Relaxed structures: P63mc GaN(11-20) on Fd-3m C(110)

2 cells of GaN(11-20) on 6 of C(110), with [0001] along [1-10]; the film is strained by −2.9% and −3.1% in the plane and +2.2% along its normal. The learned potential PET-MAD placed the film on the substrate, for up to three pairs of terminations. DFT then relaxed up to 6 Å on each side of the interface, with the rest of the substrate held and the rest of the film rigid, and the same atoms of each slab alone.

The interface (132 C, 48 Ga, 12 H and 48 N atoms), relaxed in r2SCAN+rVV10:
240
Lattice="5.0329 0 0 0 10.6764 0 0 0 46.08" pbc="T T F"
H 2.515 1.197 6.57
H 5.032 1.197 6.57
H 1.258 3.25 6.57
H 3.774 3.25 6.57
H 2.515 4.755 6.57
H 5.032 4.755 6.57
H 1.258 6.809 6.57
H 3.774 6.809 6.57
H 2.515 8.314 6.57
H 5.032 8.314 6.57
H 1.258 10.368 6.57
H 3.774 10.368 6.57
C 0 1.797 7.481
C 2.516 1.797 7.481
C 1.258 2.65 7.481
C 3.775 2.65 7.481
C 0 5.356 7.481
C 2.516 5.356 7.481
C 1.258 6.209 7.481
C 3.775 6.209 7.481
C 0 8.915 7.481
C 2.516 8.915 7.481
C 1.258 9.768 7.481
C 3.775 9.768 7.481
C 1.258 0.003 8.71
C 3.774 0.003 8.71
C 0 0.886 8.71
C 2.516 0.886 8.71
C 1.258 3.561 8.71
C 3.774 3.561 8.71
C 0 4.444 8.71
C 2.516 4.444 8.71
C 1.258 7.12 8.71
C 3.774 7.12 8.71
C 0 8.003 8.71
C 2.516 8.003 8.71
C 0 1.778 9.966
C 2.517 1.778 9.966
C 1.258 2.669 9.965
C 3.774 2.669 9.965
C 0 5.337 9.966
C 2.517 5.337 9.966
C 1.258 6.227 9.965
C 3.774 6.227 9.965
C 0 8.896 9.966
C 2.517 8.896 9.966
C 1.258 9.786 9.965
C 3.774 9.786 9.965
C 1.258 0 11.22
C 3.775 0 11.22
C 0 0.89 11.22
C 2.517 0.89 11.22
C 1.258 3.559 11.22
C 3.775 3.559 11.22
C 0 4.449 11.22
C 2.517 4.449 11.22
C 1.258 7.118 11.22
C 3.775 7.118 11.22
C 0 8.007 11.22
C 2.517 8.007 11.22
C 0 1.779 12.478
C 2.517 1.779 12.478
C 1.258 2.669 12.478
C 3.775 2.669 12.478
C 0 5.338 12.478
C 2.517 5.338 12.478
C 1.258 6.228 12.478
C 3.775 6.228 12.478
C 0 8.897 12.478
C 2.517 8.897 12.478
C 1.258 9.787 12.478
C 3.775 9.787 12.478
C 1.258 0 13.736
C 3.775 0 13.736
C 0 0.89 13.736
C 2.517 0.89 13.736
C 1.258 3.559 13.736
C 3.775 3.559 13.736
C 0 4.449 13.736
C 2.517 4.449 13.736
C 1.258 7.118 13.736
C 3.775 7.118 13.736
C 0 8.007 13.736
C 2.517 8.007 13.736
C 0 1.779 14.995
C 2.517 1.779 14.995
C 1.258 2.669 14.995
C 3.775 2.669 14.995
C 0 5.338 14.995
C 2.517 5.338 14.995
C 1.258 6.228 14.995
C 3.775 6.228 14.995
C 0 8.897 14.995
C 2.517 8.897 14.995
C 1.258 9.787 14.995
C 3.775 9.787 14.995
C 1.258 0 16.253
C 3.775 0 16.253
C 0 0.89 16.253
C 2.517 0.89 16.253
C 1.258 3.559 16.253
C 3.775 3.559 16.253
C 0 4.449 16.253
C 2.517 4.449 16.253
C 1.258 7.118 16.253
C 3.775 7.118 16.253
C 0 8.007 16.253
C 2.517 8.007 16.253
C 2.5 1.778 17.472
C 5.028 1.776 17.507
C 1.276 2.67 17.465
C 3.788 2.66 17.507
C 0.036 5.325 17.521
C 2.542 5.336 17.503
C 1.27 6.222 17.503
C 3.793 6.215 17.531
C 2.503 8.907 17.515
C 5.007 8.902 17.522
C 1.232 9.781 17.536
C 3.74 9.815 17.547
C 1.417 3.492 18.74
C 1.195 0.014 18.792
C 4.998 0.895 18.814
C 2.348 0.988 18.774
C 3.862 3.578 18.767
C 0.094 4.414 18.795
C 2.589 4.455 18.753
C 1.231 7.096 18.754
C 3.776 7.101 18.804
C 2.491 7.957 18.792
C 5.011 7.995 18.767
C 3.695 0.093 18.865
C 1.723 2.257 19.71
C 2.473 8.946 19.875
C 0.24 1.858 20.001
C 4.063 2.757 19.981
C 2.511 5.366 19.992
C 1.253 6.222 19.999
C 4.986 8.879 19.996
C 0.06 5.27 20.097
C 3.739 6.174 20.144
C 1.175 9.712 20.116
C 3.707 9.686 20.063
C 2.933 2.439 20.751
N 0.295 4.377 21.261
N 3.698 6.913 21.409
Ga 0.473 7.407 21.399
Ga 2.271 4.307 21.544
N 1.14 10.287 21.549
Ga 0.225 1.312 21.812
Ga 3.02 10.38 21.785
N 3.256 1.57 21.88
Ga 2.901 7.535 23.049
Ga 4.99 4.131 23.121
N 0.997 7.639 23.228
Ga 0.4 9.43 23.244
N 0.715 2.308 23.34
N 3.098 4.123 23.268
N 3.515 9.402 23.318
Ga 2.618 2.305 23.497
N 0.714 4.934 24.787
Ga 0.239 6.772 24.798
N 3.356 6.789 24.801
Ga 0.197 1.424 24.945
Ga 2.632 5.013 24.861
Ga 2.803 10.241 24.909
N 0.885 10.302 24.878
N 3.325 1.399 24.988
N 0.795 2.31 26.524
Ga 2.706 2.317 26.546
Ga 0.175 4.128 26.462
N 3.286 4.137 26.471
N 0.834 7.584 26.465
Ga 2.757 7.607 26.456
Ga 0.25 9.404 26.489
N 3.368 9.417 26.529
Ga 0.213 1.422 28.114
N 3.327 1.44 28.115
N 0.811 4.94 28.114
Ga 2.731 4.958 28.115
Ga 0.213 6.76 28.114
N 3.327 6.778 28.115
N 0.811 10.278 28.114
Ga 2.731 10.296 28.115
N 0.811 2.271 29.741
Ga 2.731 2.289 29.742
Ga 0.213 4.091 29.741
N 3.327 4.109 29.742
N 0.811 7.609 29.741
Ga 2.731 7.627 29.742
Ga 0.213 9.429 29.741
N 3.327 9.447 29.742
Ga 0.213 1.422 31.368
N 3.327 1.44 31.369
N 0.811 4.94 31.367
Ga 2.731 4.958 31.369
Ga 0.213 6.76 31.368
N 3.327 6.778 31.369
N 0.811 10.278 31.367
Ga 2.731 10.296 31.369
N 0.811 2.271 32.994
Ga 2.731 2.289 32.995
Ga 0.213 4.091 32.994
N 3.327 4.109 32.995
N 0.811 7.609 32.994
Ga 2.731 7.627 32.995
Ga 0.213 9.429 32.994
N 3.327 9.447 32.995
Ga 0.213 1.422 34.621
N 3.327 1.44 34.622
N 0.811 4.94 34.621
Ga 2.731 4.958 34.622
Ga 0.213 6.76 34.621
N 3.327 6.778 34.622
N 0.811 10.278 34.621
Ga 2.731 10.296 34.622
Ga 2.723 2.296 36.227
Ga 0.207 4.084 36.226
Ga 2.723 7.634 36.227
Ga 0.207 9.422 36.226
N 0.802 2.261 36.252
N 3.319 4.118 36.252
N 0.802 7.599 36.252
N 3.319 9.456 36.252
Ga 0.211 1.405 37.907
N 3.326 1.443 37.866
N 0.811 4.936 37.865
Ga 2.729 4.973 37.907
Ga 0.211 6.744 37.907
N 3.326 6.781 37.866
N 0.811 10.274 37.865
Ga 2.729 10.311 37.907
Ga 2.602 2.459 39.302
Ga 0.087 3.917 39.301
Ga 2.602 7.797 39.302
Ga 0.087 9.256 39.301
N 0.804 2.225 39.537
N 3.321 4.152 39.537
N 0.804 7.563 39.537
N 3.321 9.49 39.537

The strained slab of P63mc GaN(11-20) alone (48 Ga and 48 N atoms), relaxed in r2SCAN+rVV10:
96
Lattice="5.0329 0 0 0 10.6764 0 0 0 32" pbc="T T F"
N 3.331 1.47 7.021
N 0.814 4.894 7.02
N 3.331 6.808 7.021
N 0.815 10.233 7.02
Ga 0.101 1.251 7.237
Ga 2.618 5.113 7.237
Ga 0.101 6.589 7.237
Ga 2.618 10.451 7.237
Ga 2.742 2.295 8.646
Ga 0.225 4.07 8.646
Ga 2.742 7.633 8.646
Ga 0.225 9.408 8.646
N 0.825 2.261 8.688
N 3.341 4.104 8.688
N 0.825 7.599 8.688
N 3.341 9.442 8.688
Ga 0.218 1.407 10.325
N 3.332 1.442 10.306
N 0.816 4.923 10.305
Ga 2.735 4.959 10.325
Ga 0.218 6.745 10.325
N 3.332 6.78 10.306
N 0.816 10.261 10.305
Ga 2.735 10.297 10.325
N 0.821 2.264 11.936
Ga 2.739 2.283 11.932
Ga 0.223 4.083 11.931
N 3.338 4.102 11.937
N 0.821 7.602 11.936
Ga 2.74 7.621 11.931
Ga 0.223 9.421 11.931
N 3.338 9.44 11.937
Ga 0.222 1.415 13.556
N 3.336 1.433 13.557
N 0.82 4.934 13.556
Ga 2.74 4.951 13.557
Ga 0.222 6.753 13.556
N 3.336 6.771 13.557
N 0.82 10.272 13.556
Ga 2.74 10.289 13.557
N 0.82 2.264 15.183
Ga 2.74 2.282 15.184
Ga 0.222 4.084 15.183
N 3.336 4.102 15.184
N 0.82 7.603 15.183
Ga 2.74 7.62 15.184
Ga 0.222 9.423 15.183
N 3.336 9.44 15.184
Ga 0.222 1.415 16.81
N 3.336 1.433 16.811
N 0.82 4.934 16.81
Ga 2.74 4.951 16.811
Ga 0.222 6.753 16.81
N 3.336 6.771 16.811
N 0.82 10.272 16.81
Ga 2.74 10.289 16.811
N 0.82 2.264 18.437
Ga 2.74 2.282 18.438
Ga 0.222 4.084 18.437
N 3.336 4.102 18.438
N 0.82 7.603 18.437
Ga 2.74 7.62 18.438
Ga 0.222 9.423 18.437
N 3.336 9.44 18.438
Ga 0.222 1.415 20.064
N 3.336 1.433 20.065
N 0.82 4.934 20.063
Ga 2.74 4.951 20.064
Ga 0.222 6.753 20.064
N 3.336 6.771 20.065
N 0.82 10.272 20.063
Ga 2.74 10.289 20.064
N 0.811 2.254 21.694
Ga 2.732 2.289 21.669
Ga 0.216 4.077 21.669
N 3.328 4.111 21.695
N 0.811 7.592 21.694
Ga 2.732 7.627 21.669
Ga 0.216 9.415 21.669
N 3.328 9.449 21.695
Ga 0.22 1.399 23.349
N 3.335 1.436 23.308
N 0.82 4.929 23.307
Ga 2.738 4.966 23.349
Ga 0.22 6.737 23.349
N 3.335 6.774 23.308
N 0.82 10.267 23.307
Ga 2.738 10.305 23.349
Ga 2.611 2.453 24.745
Ga 0.096 3.911 24.743
Ga 2.611 7.791 24.745
Ga 0.096 9.249 24.743
N 0.813 2.218 24.979
N 3.33 4.145 24.979
N 0.813 7.556 24.979
N 3.33 9.483 24.979
